Relaxed crystal structures

ZrNiHg (Cmcm), relaxed in r2SCAN:
{"group": "Cmcm", "cell": {"a": 3.315, "b": 16.217, "c": 3.996}, "sites": [["Zr", "4c", 0, 0.0868, 0.25], ["Ni", "4c", 0, 0.4562, 0.25], ["Hg", "4c", 0, 0.2965, 0.25]]}

ThNiCu (Pmma), relaxed in r2SCAN:
{"group": "Pmma", "cell": {"a": 4.175, "b": 3.627, "c": 7.408}, "sites": [["Th", "2e", 0.25, 0, 0.2286], ["Ni", "2f", 0.25, 0.5, 0.9125], ["Cu", "2f", 0.25, 0.5, 0.5831]]}

NaLaNi (P-3m1), relaxed in r2SCAN:
{"group": "P-3m1", "cell": {"a": 4.047, "c": 13.266}, "sites": [["Na", "2d", "1/3", "2/3", 0.1114], ["La", "2c", 0, 0, 0.3604], ["Ni", "2d", "1/3", "2/3", 0.5]]}

NaLaNi (Cmcm), relaxed in r2SCAN:
{"group": "Cmcm", "cell": {"a": 3.772, "b": 23.629, "c": 3.947}, "sites": [["La", "4c", 0, 0.0716, 0.25], ["Ni", "4c", 0, 0.4704, 0.25], ["Na", "4c", 0, 0.3038, 0.25]]}

NaZrNi (Cmcm), relaxed in r2SCAN:
{"group": "Cmcm", "cell": {"a": 3.324, "b": 20.947, "c": 3.962}, "sites": [["Zr", "4c", 0, 0.0629, 0.25], ["Ni", "4c", 0, 0.4618, 0.25], ["Na", "4c", 0, 0.3162, 0.25]]}

BaSrNi (C2/m), relaxed in r2SCAN:
{"group": "C2/m", "cell": {"a": 16.235, "b": 4.262, "c": 7.284, "beta": 101.9}, "sites": [["Ba", "4i", 0.0921, 0, 0.2778], ["Sr", "4i", 0.3339, 0, 0.219], ["Ni", "4i", 0.2546, 0, 0.5583]]}

NiGaSn (F-43m), relaxed in r2SCAN:
{"group": "F-43m", "cell": {"a": 5.909}, "sites": [["Ni", "4a", 0, 0, 0], ["Ga", "4c", 0.25, 0.25, 0.25], ["Sn", "4d", 0.75, 0.75, 0.75]]}

NiGaSn (I4/mmm), relaxed in r2SCAN:
{"group": "I4/mmm", "cell": {"a": 4.26, "c": 11.566}, "sites": [["Ni", "4e", 0, 0, 0.1109], ["Ga", "4c", 0, 0.5, 0], ["Sn", "4d", 0, 0.5, 0.25]]}

NiGaSn (Cmce), relaxed in r2SCAN:
{"group": "Cmce", "cell": {"a": 11.197, "b": 6.016, "c": 6.002}, "sites": [["Ni", "8d", 0.1254, 0, 0], ["Sn", "8f", 0, 0.3301, 0.1698], ["Ga", "8e", 0.25, 0.2481, 0.25]]}
